Relaxed crystal structures

Mn2SiSe4 (Pnma), relaxed in r2SCAN:
{"group": "Pnma", "cell": {"a": 13.282, "b": 7.754, "c": 6.239}, "sites": [["Mn", "4a", 0, 0, 0], ["Mn", "4c", 0.2313, 0.25, 0.4926], ["Si", "4c", 0.4114, 0.25, 0.9058], ["Se", "4c", 0.0696, 0.25, 0.7421], ["Se", "4c", 0.4077, 0.25, 0.2673], ["Se", "8d", 0.1679, 0.5191, 0.2492]]}

Mn2SiO4 (Pnma), relaxed in r2SCAN:
{"group": "Pnma", "cell": {"a": 10.53, "b": 6.249, "c": 4.891}, "sites": [["Mn", "4a", 0, 0, 0], ["Mn", "4c", 0.2817, 0.25, 0.9847], ["Si", "4c", 0.0969, 0.25, 0.4266], ["O", "4c", 0.0937, 0.25, 0.7579], ["O", "4c", 0.4526, 0.25, 0.2111], ["O", "8d", 0.1644, 0.0406, 0.286]]}

PbMnO(BO3) (Pnma), relaxed in r2SCAN:
{"group": "Pnma", "cell": {"a": 6.791, "b": 5.958, "c": 8.599}, "sites": [["Mn", "4a", 0, 0, 0], ["Pb", "4c", 1.0441, 0.25, 0.3523], ["B", "4c", 0.294, 0.25, 0.7619], ["O", "4c", 0.8936, 0.25, 0.1034], ["O", "4c", 0.2147, 0.25, 0.9066], ["O", "8d", 0.837, 0.048, 0.8122]]}

BeMnCrO4 (Pnma), relaxed in r2SCAN:
{"group": "Pnma", "cell": {"a": 10.007, "b": 5.606, "c": 4.582}, "sites": [["Mn", "4a", 0, 0, 0], ["Cr", "4c", 0.2685, 0.25, 1.0223], ["Be", "4c", 0.1, 0.25, 0.4435], ["O", "4c", 0.0926, 0.25, 0.7929], ["O", "4c", 0.4446, 0.25, 0.2325], ["O", "8d", 0.1698, 0.0232, 0.2887]]}

BeFeCrO4 (Pnma), relaxed in r2SCAN:
{"group": "Pnma", "cell": {"a": 9.819, "b": 5.708, "c": 4.584}, "sites": [["Fe", "4a", 0, 0, 0], ["Cr", "4c", 0.2693, 0.25, 0.9981], ["Be", "4c", 0.0947, 0.25, 0.4317], ["O", "4c", 0.0952, 0.25, 0.7744], ["O", "4c", 0.4386, 0.25, 0.2201], ["O", "8d", 0.1661, 0.0241, 0.2641]]}

BeCrVO4 (Pnma), relaxed in r2SCAN:
{"group": "Pnma", "cell": {"a": 9.828, "b": 5.663, "c": 4.592}, "sites": [["V", "4a", 0, 0, 0], ["Cr", "4c", 0.2671, 0.25, 0.9972], ["Be", "4c", 0.0953, 0.25, 0.4284], ["O", "4c", 0.094, 0.25, 0.7692], ["O", "4c", 0.4381, 0.25, 0.2288], ["O", "8d", 0.1647, 0.0223, 0.2618]]}

BeV2O4 (Pnma), relaxed in r2SCAN:
{"group": "Pnma", "cell": {"a": 10.037, "b": 5.682, "c": 4.576}, "sites": [["V", "4a", 0, 0, 0], ["V", "4c", 0.2716, 0.25, 0.9851], ["Be", "4c", 0.0938, 0.25, 0.426], ["O", "4c", 0.0917, 0.25, 0.7673], ["O", "4c", 0.442, 0.25, 0.228], ["O", "8d", 0.1663, 0.0259, 0.2596]]}

MnVBO4 (Pnma), relaxed in r2SCAN:
{"group": "Pnma", "cell": {"a": 10.23, "b": 5.958, "c": 4.488}, "sites": [["V", "4a", 0, 0, 0], ["Mn", "4c", 0.2786, 0.25, 0.9766], ["B", "4c", 0.0845, 0.25, 0.415], ["O", "4c", 0.0802, 0.25, 0.7394], ["O", "4c", 0.4497, 0.25, 0.2206], ["O", "8d", 0.1484, 0.0495, 0.2778]]}

BeCr2S4 (Pnma), relaxed in r2SCAN:
{"group": "Pnma", "cell": {"a": 11.985, "b": 6.909, "c": 5.59}, "sites": [["Cr", "4a", 0, 0, 0], ["Cr", "4c", 0.2616, 0.25, 0.0009], ["Be", "4c", 0.0888, 0.25, 0.4157], ["S", "4c", 0.0904, 0.25, 0.7834], ["S", "4c", 0.4298, 0.25, 0.2402], ["S", "8d", 0.1652, 0.0123, 0.2505]]}

BeCr2S4 (Pnma), relaxed in HSE06:
{"group": "Pnma", "cell": {"a": 11.973, "b": 6.904, "c": 5.579}, "sites": [["Cr", "4a", 0, 0, 0], ["Cr", "4c", 0.2616, 0.25, 0.0012], ["Be", "4c", 0.0888, 0.25, 0.416], ["S", "4c", 0.0906, 0.25, 0.7838], ["S", "4c", 0.4304, 0.25, 0.2403], ["S", "8d", 0.1651, 0.0131, 0.2502]]}

V2BO4 (Pnma), relaxed in r2SCAN:
{"group": "Pnma", "cell": {"a": 9.916, "b": 5.78, "c": 4.535}, "sites": [["V", "4a", 0, 0, 0], ["V", "4c", 0.2732, 0.25, 0.9915], ["B", "4c", 0.0959, 0.25, 0.4268], ["O", "4c", 0.0949, 0.25, 0.7436], ["O", "4c", 0.4564, 0.25, 0.2038], ["O", "8d", 0.1642, 0.0461, 0.2876]]}

NiCrBO4 (Pnma), relaxed in r2SCAN:
{"group": "Pnma", "cell": {"a": 9.849, "b": 5.738, "c": 4.429}, "sites": [["Cr", "4a", 0, 0, 0], ["Ni", "4c", 0.274, 0.25, 0.9928], ["B", "4c", 0.0918, 0.25, 0.4202], ["O", "4c", 0.0876, 0.25, 0.746], ["O", "4c", 0.4487, 0.25, 0.2239], ["O", "8d", 0.1553, 0.0424, 0.2775]]}

BeMnCrS4 (Pnma), relaxed in r2SCAN:
{"group": "Pnma", "cell": {"a": 12.02, "b": 6.95, "c": 5.643}, "sites": [["Mn", "4a", 0, 0, 0], ["Cr", "4c", 0.2627, 0.25, -0.0062], ["Be", "4c", 0.088, 0.25, 0.4131], ["S", "4c", 0.0912, 0.25, 0.777], ["S", "4c", 0.4274, 0.25, 0.236], ["S", "8d", 0.166, 0.0137, 0.248]]}

BeCr2S4 (Fd-3m), relaxed in r2SCAN:
{"group": "Fd-3m", "origin": 2, "cell": {"a": 9.683}, "sites": [["Be", "8a", 0.125, 0.125, 0.125], ["Cr", "16d", 0.5, 0.5, 0.5], ["S", "32e", 0.2526, 0.2526, 0.2526]]}

BeCr2S4 (Imma), relaxed in r2SCAN:
{"group": "Imma", "cell": {"a": 6.886, "b": 13.709, "c": 9.697}, "sites": [["Cr", "4a", 0, 0, 0], ["Cr", "4e", 0, 0.25, 0.9827], ["Cr", "8g", 0.25, 0.1212, 0.25], ["Be", "8h", 0, 0.1272, 0.625], ["S", "4e", 0, 0.25, 0.2338], ["S", "4e", 0, 0.25, 0.7415], ["S", "8h", 0, 1.0035, 0.2468], ["S", "16j", 0.2444, 0.1246, 1.0028]]}
